Relaxed structures from a DFT study of an adatom of F on free-standing monolayer GaS

They can include metastable forms and reference structures, such as a clean host or a free molecule. Learned potentials proposed many of the starting structures, and made any amorphous part.

A slab (FGa72S72, charge +2, net moment 1 μB), relaxed in r2SCAN+rVV10:
145
Lattice="21.4627 0 0 -10.7314 18.5873 0 0 0 21" pbc="T T F"
S -7.068 14.357 7.269
S -8.808 17.476 7.251
S -5.237 17.529 7.269
S 3.574 2.154 7.4
S -3.521 14.424 7.426
S 10.652 14.415 7.402
S 7.171 2.078 7.475
S 10.76 2.061 7.526
S 5.369 5.184 7.509
S 8.945 5.166 7.543
S -3.554 8.21 7.538
S 14.326 8.238 7.528
S 3.583 8.251 7.541
S 7.152 8.262 7.52
S 10.729 8.257 7.543
S -5.336 11.303 7.46
S -1.765 11.323 7.53
S 8.926 11.345 7.509
S 12.516 11.337 7.476
S 5.377 11.358 7.543
S 0.042 14.453 7.533
S -1.726 17.557 7.46
S 1.844 17.56 7.539
S 14.35 2.055 7.585
S -1.76 5.08 7.635
S 1.782 5.14 7.58
S 16.125 5.131 7.586
S 12.539 5.151 7.58
S 0.007 8.217 7.579
S 1.811 11.345 7.589
S 3.618 14.472 7.584
S 7.171 14.473 7.581
S 5.451 17.571 7.635
S 17.928 2.04 7.655
S 0.042 1.974 7.791
S 9.042 17.563 7.791
Ga 3.729 0.014 8.254
Ga 12.584 15.35 8.255
Ga -5.345 15.477 8.395
Ga 5.377 3.108 8.541
Ga -7.123 12.366 8.493
Ga -3.576 12.376 8.536
Ga 10.727 12.376 8.542
Ga -1.776 15.496 8.537
Ga -10.442 18.419 8.51
Ga -3.54 18.573 8.492
Ga 8.955 3.086 8.576
Ga 12.537 3.075 8.623
Ga 3.588 6.19 8.617
Ga 7.146 6.206 8.599
Ga 10.733 6.194 8.598
Ga 14.336 6.191 8.623
Ga -5.341 9.27 8.59
Ga -1.788 9.263 8.616
Ga 1.8 9.26 8.622
Ga 5.373 9.288 8.611
Ga 8.929 9.295 8.599
Ga 12.535 9.288 8.576
Ga 0.001 12.389 8.588
Ga 3.61 12.395 8.622
Ga 7.165 12.384 8.618
Ga 1.814 15.506 8.617
Ga 0.031 18.578 8.59
Ga 1.861 3.106 8.684
Ga 16.114 3.087 8.689
Ga -3.557 6.171 8.66
Ga 0.009 6.165 8.679
Ga 8.972 15.422 8.686
Ga 5.399 15.497 8.681
Ga 3.608 18.583 8.661
Ga 17.909 0.026 8.793
Ga 19.663 3.063 8.792
Ga 3.656 0.123 10.669
Ga 12.453 15.358 10.67
S -9.469 17.857 10.665
Ga -5.41 15.514 10.838
Ga -7.171 12.441 10.939
Ga -3.63 18.577 10.939
Ga 5.353 3.095 10.99
Ga 8.929 3.081 11.016
Ga 7.138 6.199 11.038
Ga 10.721 6.201 11.046
Ga -5.374 9.326 11.028
Ga 5.37 9.29 11.05
Ga 8.931 9.306 11.039
Ga 12.527 9.313 11.016
Ga -3.613 12.414 10.973
Ga -0.025 12.404 11.037
Ga 10.726 12.403 10.991
Ga -1.828 15.509 10.973
Ga -0.033 18.579 11.028
Ga 1.798 3.106 11.124
Ga 12.507 3.08 11.065
Ga 16.075 3.109 11.133
Ga -3.59 6.225 11.097
Ga -0.004 6.189 11.115
Ga 3.58 6.196 11.055
Ga 14.316 6.214 11.065
Ga -1.809 9.295 11.057
Ga 1.791 9.273 11.066
Ga 3.595 12.397 11.067
Ga 7.156 12.389 11.057
Ga 1.776 15.508 11.058
Ga 5.371 15.497 11.117
Ga 8.94 15.478 11.126
Ga 3.545 18.584 11.098
Ga 17.839 0.038 11.223
Ga 19.617 3.119 11.222
S -7.23 14.579 11.934
S -5.511 17.558 11.933
S 7.124 2.035 12.045
S 12.531 11.4 12.046
S -3.656 14.502 11.992
S 3.576 1.961 12.056
S 10.701 2.054 12.107
S 5.361 5.132 12.108
S 8.929 5.15 12.082
S 12.51 5.168 12.094
S -3.605 8.304 12.144
S -0.011 8.279 12.138
S 3.587 8.258 12.132
S 7.157 8.259 12.124
S 10.735 8.278 12.082
S 14.302 8.292 12.105
S -5.406 11.422 12.059
S -1.829 11.389 12.072
S 1.775 11.366 12.077
S 5.373 11.351 12.131
S 8.967 11.377 12.11
S -0.047 14.476 12.069
S 3.555 14.456 12.134
S 10.821 14.508 12.058
S -1.864 17.558 12.059
S 1.736 17.557 12.144
S 14.276 2.065 12.171
S -1.814 5.218 12.212
S 1.812 5.177 12.174
S 16.081 5.19 12.169
S 7.154 14.429 12.176
S 5.305 17.55 12.214
S 17.835 2.094 12.291
Ga 21.452 0.007 12.441
S -0.015 2.269 12.385
S 8.758 17.466 12.388
F -9.744 18.018 13.749

A slab (FGa72S72, charge +1), relaxed in r2SCAN+rVV10:
145
Lattice="21.4627 0 0 -10.7314 18.5873 0 0 0 21" pbc="T T F"
S 8.811 17.479 7.244
S 7.067 14.358 7.255
S 5.236 17.529 7.256
S 17.889 2.157 7.387
S 3.516 14.422 7.408
S 10.813 14.415 7.388
S 10.701 2.069 7.505
S 14.287 2.083 7.459
S 8.926 5.154 7.528
S 12.51 5.17 7.5
S 16.092 5.189 7.499
S 3.552 8.214 7.534
S 7.142 8.234 7.506
S -3.576 8.259 7.526
S 10.732 8.25 7.5
S 14.31 8.263 7.512
S -1.806 11.349 7.527
S 1.757 11.326 7.492
S 5.333 11.303 7.452
S 8.947 11.332 7.459
S 12.539 11.342 7.5
S -5.367 11.362 7.526
S -0.045 14.446 7.492
S -1.843 17.557 7.534
S 1.724 17.554 7.452
S 3.538 2.043 7.65
S 7.118 2.061 7.575
S -1.78 5.146 7.57
S 1.761 5.085 7.631
S 5.344 5.134 7.575
S -0.008 8.226 7.552
S -7.165 14.474 7.571
S -3.612 14.467 7.552
S -5.448 17.57 7.631
S -0.041 1.973 7.791
S -9.045 17.567 7.791
Ga 17.73 0.018 8.238
Ga 8.879 15.348 8.238
Ga 5.336 15.472 8.381
Ga 16.08 3.112 8.527
Ga 3.556 12.369 8.522
Ga 7.125 12.36 8.476
Ga 10.735 12.37 8.527
Ga 1.758 15.482 8.522
Ga 10.439 18.421 8.515
Ga 3.534 18.578 8.477
Ga 10.698 0.003 8.575
Ga 8.932 3.098 8.612
Ga 12.499 3.104 8.56
Ga 7.148 6.187 8.613
Ga 10.724 6.192 8.586
Ga 14.297 6.201 8.582
Ga 17.875 6.204 8.603
Ga -1.793 9.288 8.611
Ga 1.778 9.279 8.604
Ga 5.351 9.264 8.575
Ga 8.937 9.274 8.561
Ga 12.518 9.282 8.582
Ga 16.095 9.293 8.597
Ga -3.584 12.39 8.612
Ga -0.012 12.384 8.58
Ga 14.31 12.378 8.603
Ga -1.807 15.488 8.605
Ga 7.13 0.001 8.65
Ga 5.358 3.093 8.68
Ga 19.6 3.114 8.671
Ga -0.009 6.186 8.666
Ga 3.566 6.175 8.65
Ga 12.497 15.42 8.672
Ga -5.378 15.487 8.667
Ga 3.56 0.028 8.786
Ga 1.804 3.07 8.785
Ga 17.801 0.127 10.652
Ga 9.009 15.352 10.652
S 9.463 17.855 10.66
Ga 5.401 15.509 10.824
Ga 7.172 12.435 10.922
Ga 3.623 18.582 10.922
Ga 10.762 0.004 11.013
Ga 12.525 3.099 10.998
Ga 16.104 3.1 10.975
Ga -3.58 6.209 11.041
Ga 10.736 6.2 11.026
Ga 14.305 6.194 11.021
Ga -5.365 9.295 11.035
Ga -1.784 9.301 11.05
Ga 1.799 9.311 11.042
Ga 5.384 9.319 11.013
Ga 8.946 9.298 10.998
Ga 12.516 9.293 11.021
Ga -7.144 12.382 11.041
Ga 0.014 12.4 11.018
Ga 3.592 12.407 10.957
Ga 10.736 12.397 10.975
Ga -1.769 15.491 11.043
Ga 1.81 15.495 10.958
Ga 7.193 0.003 11.087
Ga 5.397 3.116 11.122
Ga 8.962 3.104 11.051
Ga 19.662 3.115 11.11
Ga 0.004 6.211 11.102
Ga 3.599 6.228 11.087
Ga 7.169 6.21 11.052
Ga -3.569 12.392 11.05
Ga -8.934 15.473 11.112
Ga -5.35 15.486 11.103
Ga 3.633 0.04 11.214
Ga 1.852 3.127 11.212
S 7.229 14.579 11.915
S 5.508 17.559 11.914
S 14.334 2.04 12.027
S 17.885 1.965 12.04
S 5.403 11.422 12.034
S 8.933 11.395 12.028
S 3.651 14.5 11.977
S 10.644 14.507 12.04
S 1.861 17.556 12.034
S 10.762 2.061 12.098
S 16.099 5.138 12.086
S 8.959 5.173 12.118
S 12.527 5.154 12.091
S -3.58 8.266 12.119
S 0.01 8.289 12.139
S 3.603 8.31 12.123
S 7.166 8.291 12.099
S 10.726 8.272 12.092
S 14.304 8.259 12.1
S -5.363 11.354 12.12
S -1.769 11.37 12.112
S 1.822 11.394 12.081
S 12.499 11.374 12.086
S -3.548 14.451 12.139
S 0.047 14.469 12.081
S -1.733 17.553 12.123
S 7.194 2.071 12.161
S -1.811 5.183 12.159
S 1.814 5.225 12.198
S 5.39 5.195 12.161
S -7.148 14.428 12.159
S -5.299 17.547 12.199
S 3.631 2.097 12.28
Ga 0.015 0.009 12.421
S 0.016 2.27 12.366
S -8.757 17.467 12.37
F 9.77 18.03 13.756

A slab (FGa72S72, charge +1), relaxed in r2SCAN+rVV10:
145
Lattice="21.4627 0 0 -10.7314 18.5873 0 0 0 21" pbc="T T F"
S 3.597 2.077 7.043
S 17.866 2.077 7.043
S -3.578 8.265 7.049
S 3.578 8.266 7.048
S -5.362 11.357 7.049
S 5.363 11.357 7.049
S 10.732 14.434 7.043
S -1.785 17.554 7.049
S 1.785 17.554 7.05
S 7.162 2.069 7.056
S 10.732 2.066 7.052
S 14.301 2.069 7.057
S 0 2.176 7.081
S -1.795 5.165 7.07
S 1.796 5.165 7.07
S 5.373 5.168 7.056
S 8.946 5.165 7.05
S 12.517 5.165 7.051
S 16.09 5.169 7.057
S 0 8.256 7.058
S 7.155 8.261 7.051
S 10.731 8.258 7.051
S 14.308 8.261 7.052
S -1.788 11.36 7.054
S 1.789 11.36 7.054
S 8.942 11.351 7.057
S 12.521 11.351 7.057
S -7.156 14.451 7.072
S -3.582 14.46 7.058
S 0 14.457 7.055
S 3.582 14.46 7.059
S 7.156 14.45 7.071
S -8.848 17.5 7.081
S 8.848 17.5 7.081
S -5.361 17.56 7.071
S 5.361 17.56 7.072
Ga 0 0 7.341
Ga 7.181 0.006 8.135
Ga 10.731 0.002 8.13
Ga 14.282 0.007 8.136
Ga 5.398 3.117 8.137
Ga 8.954 3.106 8.131
Ga 12.509 3.106 8.131
Ga 16.064 3.117 8.138
Ga 0 6.205 8.146
Ga 3.595 6.216 8.134
Ga 7.167 6.202 8.13
Ga 10.731 6.196 8.13
Ga 14.296 6.202 8.131
Ga 17.867 6.216 8.135
Ga -5.367 9.293 8.129
Ga -1.79 9.297 8.131
Ga 1.79 9.297 8.131
Ga 5.368 9.293 8.128
Ga 8.944 9.28 8.131
Ga 12.519 9.281 8.131
Ga -3.576 12.39 8.131
Ga 0 12.392 8.131
Ga 3.576 12.389 8.132
Ga 7.146 12.366 8.136
Ga 10.732 12.354 8.138
Ga 14.317 12.366 8.135
Ga -5.357 15.485 8.147
Ga -1.786 15.49 8.132
Ga 1.786 15.49 8.132
Ga 5.358 15.485 8.147
Ga 3.66 0.063 8.177
Ga 17.802 0.064 8.177
Ga 1.885 3.139 8.177
Ga 19.578 3.139 8.177
Ga 8.956 15.386 8.177
Ga 12.507 15.387 8.178
Ga 3.616 0.043 10.607
Ga 7.177 0.004 10.572
Ga 10.732 0.002 10.569
Ga 14.286 0.004 10.573
Ga 17.847 0.043 10.607
Ga 1.845 3.11 10.607
Ga 5.39 3.112 10.581
Ga 8.953 3.106 10.569
Ga 12.51 3.105 10.57
Ga 16.073 3.112 10.582
Ga 19.618 3.11 10.607
Ga 0 6.203 10.58
Ga 3.591 6.215 10.571
Ga 7.165 6.201 10.569
Ga 10.731 6.196 10.569
Ga 14.298 6.201 10.57
Ga 17.872 6.215 10.572
Ga -5.367 9.294 10.568
Ga -1.79 9.297 10.57
Ga 1.79 9.297 10.569
Ga 5.367 9.294 10.568
Ga 8.944 9.282 10.57
Ga 12.519 9.282 10.57
Ga -3.575 12.39 10.57
Ga 0 12.392 10.568
Ga 3.575 12.389 10.57
Ga 7.145 12.371 10.572
Ga 10.732 12.364 10.582
Ga 14.318 12.37 10.572
Ga 8.961 15.435 10.608
Ga 12.502 15.436 10.608
Ga -5.359 15.486 10.582
Ga -1.785 15.49 10.571
Ga 1.786 15.49 10.571
Ga 5.36 15.486 10.582
S 7.166 2.069 11.646
S 10.731 2.066 11.645
S 14.297 2.069 11.647
S -1.803 5.181 11.646
S 1.804 5.181 11.645
S 5.374 5.173 11.645
S 8.946 5.166 11.646
S 12.517 5.166 11.647
S 16.089 5.172 11.646
S -3.58 8.269 11.648
S 0 8.265 11.645
S 3.58 8.269 11.647
S 7.154 8.262 11.644
S 10.732 8.258 11.647
S 14.309 8.262 11.645
S 8.939 11.348 11.646
S 12.524 11.348 11.647
S -5.36 11.353 11.648
S -1.787 11.36 11.643
S 1.788 11.36 11.643
S 5.361 11.353 11.648
S -7.146 14.436 11.646
S 7.147 14.436 11.647
S -3.574 14.456 11.647
S 0 14.456 11.644
S 3.574 14.455 11.647
S -5.343 17.56 11.646
S -1.781 17.554 11.648
S 1.781 17.554 11.649
S 5.343 17.56 11.647
S 3.603 2.081 11.692
S 17.859 2.081 11.693
S 0 2.213 11.681
S 10.731 14.427 11.693
S -8.814 17.481 11.682
S 8.816 17.482 11.679
Ga 0.001 0.001 12.213
F -0.001 -0.002 13.957

A slab (FGa72S72, net moment 1 μB), relaxed in r2SCAN+rVV10:
145
Lattice="21.4627 0 0 -10.7314 18.5873 0 0 0 21" pbc="T T F"
S 0.001 2.082 7.089
S 3.576 2.065 7.071
S 7.153 2.068 7.059
S 10.731 2.066 7.054
S 14.31 2.068 7.057
S 17.887 2.066 7.068
S -1.79 5.162 7.071
S 1.791 5.161 7.073
S 5.367 5.161 7.06
S 8.943 5.164 7.054
S 12.519 5.164 7.053
S 16.096 5.162 7.058
S -3.577 8.263 7.051
S 0 8.259 7.058
S 3.577 8.262 7.052
S 7.155 8.261 7.054
S 10.732 8.261 7.053
S 14.309 8.262 7.054
S -5.364 11.359 7.051
S -1.788 11.359 7.055
S 1.789 11.359 7.055
S 5.365 11.358 7.051
S 8.946 11.359 7.058
S 12.518 11.359 7.058
S -7.157 14.456 7.071
S -3.579 14.458 7.057
S 0 14.457 7.055
S 3.579 14.458 7.055
S 7.158 14.456 7.07
S 10.732 14.458 7.068
S -8.929 17.548 7.089
S 8.93 17.547 7.085
S -5.366 17.559 7.072
S -1.788 17.555 7.052
S 1.788 17.555 7.05
S 5.367 17.558 7.07
Ga 7.163 0.003 8.133
Ga 10.732 0 8.127
Ga 14.3 0.003 8.131
Ga 17.879 0.006 8.149
Ga 5.368 3.099 8.139
Ga 8.945 3.1 8.13
Ga 12.519 3.1 8.129
Ga 16.095 3.1 8.136
Ga -3.583 6.203 8.133
Ga 0 6.198 8.141
Ga 3.583 6.202 8.134
Ga 7.157 6.197 8.13
Ga 10.732 6.196 8.128
Ga 14.306 6.197 8.129
Ga -5.365 9.294 8.127
Ga -1.789 9.294 8.13
Ga 1.79 9.294 8.13
Ga 5.366 9.294 8.128
Ga 8.944 9.291 8.129
Ga 12.519 9.292 8.129
Ga -7.152 12.384 8.132
Ga -3.577 12.392 8.13
Ga 0 12.392 8.129
Ga 3.578 12.392 8.129
Ga 7.152 12.383 8.131
Ga 10.732 12.389 8.137
Ga -5.363 15.489 8.14
Ga -1.788 15.491 8.13
Ga 1.789 15.491 8.128
Ga 5.364 15.488 8.138
Ga 8.944 15.481 8.149
Ga -0.001 0 8.155
Ga 3.585 0.006 8.153
Ga 1.798 3.103 8.153
Ga 19.666 3.103 8.152
Ga 12.519 15.48 8.151
Ga 3.59 0.028 10.587
Ga 7.167 0.001 10.568
Ga 10.732 -0.001 10.565
Ga 14.297 0.001 10.566
Ga 17.875 0.028 10.583
Ga 1.819 3.095 10.588
Ga 5.376 3.104 10.578
Ga 8.946 3.101 10.567
Ga 12.517 3.101 10.566
Ga 16.087 3.104 10.576
Ga 19.643 3.095 10.586
Ga -3.583 6.206 10.568
Ga 0 6.197 10.576
Ga 3.583 6.206 10.569
Ga 7.158 6.198 10.568
Ga 10.732 6.196 10.566
Ga 14.305 6.198 10.566
Ga -5.364 9.295 10.565
Ga -1.788 9.294 10.568
Ga 1.789 9.295 10.568
Ga 5.365 9.295 10.565
Ga 8.944 9.29 10.567
Ga 12.52 9.29 10.566
Ga -7.148 12.381 10.568
Ga -3.576 12.392 10.568
Ga 0.001 12.392 10.566
Ga 3.577 12.392 10.567
Ga 7.149 12.381 10.566
Ga 10.732 12.38 10.576
Ga -5.365 15.49 10.576
Ga -1.788 15.49 10.567
Ga 1.789 15.49 10.567
Ga 5.365 15.489 10.573
Ga 8.962 15.466 10.583
Ga 12.502 15.465 10.585
S 7.163 2.067 11.645
S 10.732 2.065 11.639
S 14.301 2.067 11.643
S -1.801 5.176 11.641
S 1.801 5.176 11.642
S 5.371 5.17 11.646
S 8.945 5.165 11.642
S 12.518 5.165 11.641
S 16.093 5.169 11.644
S -3.579 8.267 11.644
S 0 8.265 11.644
S 3.58 8.268 11.644
S 7.154 8.262 11.64
S 10.732 8.259 11.641
S 14.309 8.262 11.639
S -5.361 11.355 11.643
S -1.787 11.36 11.64
S 1.788 11.36 11.64
S 5.362 11.355 11.643
S 8.94 11.352 11.644
S 12.523 11.353 11.644
S -7.149 14.44 11.641
S 7.15 14.44 11.638
S -3.574 14.456 11.643
S 0.001 14.457 11.639
S 3.575 14.456 11.643
S -5.348 17.559 11.642
S -1.782 17.554 11.643
S 1.784 17.554 11.643
S 5.349 17.56 11.638
S 3.593 2.074 11.678
S 17.87 2.074 11.675
S 0 2.234 11.745
S 10.731 14.44 11.676
S -8.797 17.47 11.746
S 8.797 17.47 11.744
Ga 0 0 12.193
F -0.001 -0.001 13.95

A slab (FGa72S72, net moment 1 μB), relaxed in r2SCAN+rVV10:
145
Lattice="21.4627 0 0 -10.7314 18.5873 0 0 0 21" pbc="T T F"
S -0.007 2.078 7.084
S 3.569 2.061 7.067
S 7.146 2.064 7.057
S 10.724 2.062 7.053
S 14.302 2.064 7.057
S 17.879 2.061 7.068
S -1.798 5.158 7.07
S 1.784 5.157 7.069
S 5.36 5.158 7.057
S 8.937 5.16 7.052
S 12.512 5.16 7.052
S 16.089 5.158 7.057
S -3.584 8.259 7.051
S -0.007 8.255 7.056
S 3.57 8.259 7.051
S 7.147 8.257 7.054
S 10.724 8.257 7.052
S 14.301 8.257 7.054
S -5.372 11.355 7.051
S -1.796 11.355 7.055
S 1.782 11.355 7.055
S 5.358 11.355 7.051
S 8.938 11.355 7.057
S 12.51 11.355 7.057
S -7.164 14.452 7.07
S -3.586 14.454 7.056
S -0.007 14.453 7.055
S 3.572 14.454 7.056
S 7.15 14.452 7.07
S 10.724 14.454 7.068
S -8.936 17.543 7.085
S 8.922 17.543 7.086
S -5.373 17.554 7.069
S -1.794 17.55 7.05
S 1.781 17.55 7.051
S 5.36 17.554 7.07
Ga 3.577 0.001 8.149
Ga 7.155 -0.002 8.131
Ga 14.293 -0.001 8.131
Ga 17.871 0.001 8.15
Ga 1.789 3.098 8.149
Ga 5.361 3.096 8.135
Ga 8.937 3.096 8.128
Ga 12.511 3.096 8.129
Ga 16.087 3.096 8.136
Ga 19.659 3.098 8.15
Ga -0.007 6.195 8.138
Ga 3.576 6.198 8.131
Ga 7.15 6.192 8.128
Ga 10.724 6.192 8.128
Ga 14.299 6.192 8.129
Ga 17.872 6.198 8.131
Ga -1.796 9.289 8.129
Ga 1.782 9.29 8.129
Ga 5.358 9.29 8.127
Ga 8.937 9.288 8.129
Ga 12.512 9.288 8.129
Ga 16.091 9.29 8.127
Ga -3.585 12.388 8.129
Ga -0.007 12.388 8.129
Ga 3.571 12.388 8.129
Ga 7.145 12.379 8.132
Ga 10.724 12.385 8.136
Ga 14.304 12.38 8.132
Ga -5.37 15.484 8.138
Ga -1.796 15.486 8.129
Ga 1.782 15.486 8.129
Ga 5.356 15.484 8.138
Ga 12.512 15.477 8.15
Ga -0.007 18.583 8.127
Ga 8.936 15.477 8.15
Ga 10.725 18.584 8.152
Ga 3.582 0.024 10.584
Ga 17.866 0.025 10.584
Ga 1.811 3.09 10.584
Ga 5.369 3.1 10.575
Ga 8.938 3.096 10.566
Ga 12.51 3.097 10.566
Ga 16.079 3.1 10.575
Ga 19.637 3.091 10.584
Ga -0.007 6.193 10.574
Ga 3.577 6.202 10.566
Ga 7.151 6.193 10.566
Ga 10.724 6.192 10.565
Ga 14.298 6.193 10.566
Ga 17.872 6.202 10.567
Ga -1.796 9.29 10.567
Ga 1.782 9.29 10.567
Ga 5.358 9.291 10.564
Ga 8.936 9.286 10.566
Ga 12.512 9.286 10.566
Ga 16.091 9.291 10.565
Ga -3.584 12.388 10.567
Ga -0.007 12.388 10.566
Ga 3.57 12.388 10.567
Ga 7.142 12.377 10.567
Ga 10.724 12.376 10.575
Ga 14.307 12.377 10.567
Ga -5.372 15.485 10.574
Ga -1.795 15.486 10.567
Ga 1.781 15.486 10.567
Ga 5.358 15.485 10.574
Ga 8.954 15.461 10.584
Ga 12.495 15.462 10.584
Ga -3.572 18.584 10.566
Ga -0.007 18.582 10.564
Ga 3.558 18.584 10.567
S 7.154 2.062 11.643
S 10.724 2.061 11.638
S 14.294 2.063 11.643
S -1.808 5.172 11.639
S 1.794 5.172 11.639
S 5.363 5.165 11.643
S 8.938 5.16 11.641
S 12.511 5.161 11.641
S 16.085 5.165 11.644
S -3.586 8.263 11.643
S -0.007 8.26 11.643
S 3.572 8.263 11.643
S 7.147 8.257 11.639
S 10.724 8.255 11.641
S 14.302 8.258 11.639
S 8.933 11.348 11.644
S 12.516 11.348 11.644
S -5.369 11.351 11.643
S -1.795 11.356 11.639
S 1.781 11.356 11.639
S 5.355 11.351 11.643
S -7.157 14.436 11.639
S 7.142 14.436 11.639
S -3.582 14.452 11.643
S -0.007 14.452 11.639
S 3.568 14.452 11.643
S -1.79 17.55 11.643
S 1.776 17.55 11.643
S -5.356 17.555 11.639
S 5.342 17.555 11.639
S 3.585 2.07 11.673
S 17.863 2.071 11.674
S -0.007 2.231 11.744
S 10.724 14.435 11.675
S -8.804 17.467 11.744
S 8.79 17.467 11.744
Ga 10.724 18.584 12.192
F 0.001 0.002 13.95

A slab (FGa72S72, charge +1), relaxed in HSE06:
145
Lattice="21.5908 0 0 -10.7954 18.6982 0 0 0 21" pbc="T T F"
S 7.111 14.445 7.237
S 5.27 17.634 7.237
S 8.863 17.583 7.226
S 14.37 2.095 7.432
S 17.993 2.169 7.362
S 5.365 11.372 7.427
S 8.999 11.397 7.432
S 3.538 14.508 7.386
S 10.875 14.498 7.361
S 1.736 17.659 7.428
S 7.161 2.073 7.541
S 10.765 2.08 7.477
S -1.792 5.176 7.541
S 5.375 5.166 7.541
S 8.98 5.185 7.497
S 12.584 5.2 7.472
S 16.187 5.219 7.472
S -3.598 8.308 7.497
S -0.009 8.275 7.522
S 3.573 8.264 7.504
S 7.184 8.283 7.476
S 10.796 8.298 7.472
S 14.395 8.311 7.483
S -5.4 11.428 7.497
S -1.817 11.416 7.497
S 1.768 11.394 7.465
S 12.613 11.409 7.472
S -0.044 14.532 7.465
S -7.209 14.558 7.541
S -3.633 14.553 7.522
S -1.852 17.661 7.504
S 3.558 2.055 7.614
S 1.771 5.117 7.597
S -5.478 17.673 7.597
S -0.045 1.981 7.769
S -9.103 17.669 7.768
Ga 17.837 0.02 8.208
Ga 8.936 15.437 8.207
Ga 7.168 12.43 8.445
Ga 5.366 15.563 8.352
Ga 3.554 18.691 8.445
Ga 10.761 0.003 8.539
Ga 12.572 3.122 8.525
Ga 16.172 3.131 8.491
Ga 10.787 6.228 8.549
Ga 14.381 6.237 8.546
Ga 5.383 9.318 8.539
Ga 8.99 9.326 8.525
Ga 12.592 9.335 8.546
Ga 3.576 12.442 8.489
Ga 10.798 12.44 8.491
Ga -0.013 12.458 8.543
Ga 1.768 15.574 8.489
Ga 10.504 18.53 8.483
Ga 7.172 0.001 8.609
Ga 5.39 3.112 8.637
Ga 8.984 3.116 8.572
Ga 19.715 3.133 8.637
Ga -0.009 6.223 8.628
Ga 3.587 6.211 8.609
Ga 7.19 6.222 8.572
Ga 17.98 6.24 8.567
Ga -1.805 9.343 8.573
Ga 1.788 9.334 8.566
Ga 16.19 9.347 8.559
Ga -3.606 12.464 8.573
Ga 14.395 12.451 8.567
Ga 12.571 15.507 8.636
Ga -5.411 15.579 8.628
Ga -1.818 15.58 8.566
Ga 3.585 0.029 8.744
Ga 1.818 3.09 8.744
Ga 17.9 0.136 10.643
Ga 9.067 15.433 10.642
S 9.524 17.964 10.64
Ga 5.433 15.602 10.817
Ga 3.614 12.481 10.949
Ga 7.214 12.503 10.914
Ga 1.821 15.587 10.949
Ga 3.639 18.694 10.914
Ga 10.824 0.003 11.001
Ga 9.014 3.122 11.035
Ga 12.597 3.117 10.987
Ga 16.192 3.122 10.963
Ga -3.603 6.246 11.029
Ga 7.21 6.246 11.035
Ga 10.799 6.235 11.012
Ga 14.388 6.231 11.008
Ga -5.398 9.349 11.022
Ga 12.59 9.345 11.008
Ga -1.796 9.356 11.036
Ga 1.81 9.366 11.029
Ga 5.415 9.372 11
Ga 8.998 9.351 10.987
Ga -7.188 12.455 11.029
Ga -3.59 12.465 11.036
Ga 0.013 12.473 11.005
Ga 10.8 12.462 10.963
Ga -1.779 15.582 11.029
Ga 7.235 0.002 11.07
Ga 5.43 3.135 11.104
Ga 19.775 3.136 11.099
Ga 0.004 6.249 11.088
Ga 3.619 6.265 11.07
Ga -5.381 15.578 11.088
Ga 12.603 15.558 11.098
Ga 3.659 0.04 11.195
Ga 1.864 3.148 11.195
S 7.273 14.66 11.895
S 5.537 17.667 11.896
S 17.985 1.984 12.022
S 14.416 2.053 12.012
S 5.433 11.486 12.017
S 8.986 11.458 12.011
S 3.672 14.585 11.961
S 10.711 14.584 12.021
S 1.868 17.661 12.017
S 7.235 2.083 12.134
S 10.823 2.073 12.077
S -1.821 5.215 12.137
S 5.421 5.224 12.135
S 9.01 5.202 12.094
S 12.599 5.185 12.071
S 16.193 5.17 12.066
S -3.602 8.316 12.097
S 0.009 8.339 12.116
S 7.207 8.337 12.077
S 10.79 8.319 12.071
S 14.389 8.308 12.079
S 3.623 8.357 12.099
S -5.395 11.421 12.097
S -1.781 11.437 12.09
S 12.574 11.438 12.066
S 1.832 11.46 12.061
S -7.19 14.513 12.137
S -3.57 14.536 12.116
S 0.045 14.555 12.061
S -1.746 17.657 12.099
S 1.825 5.255 12.174
S -5.331 17.651 12.174
S 3.654 2.109 12.252
S 0.017 2.281 12.338
S -8.811 17.572 12.338
Ga 0.02 0.011 12.407
F 9.872 18.165 13.774
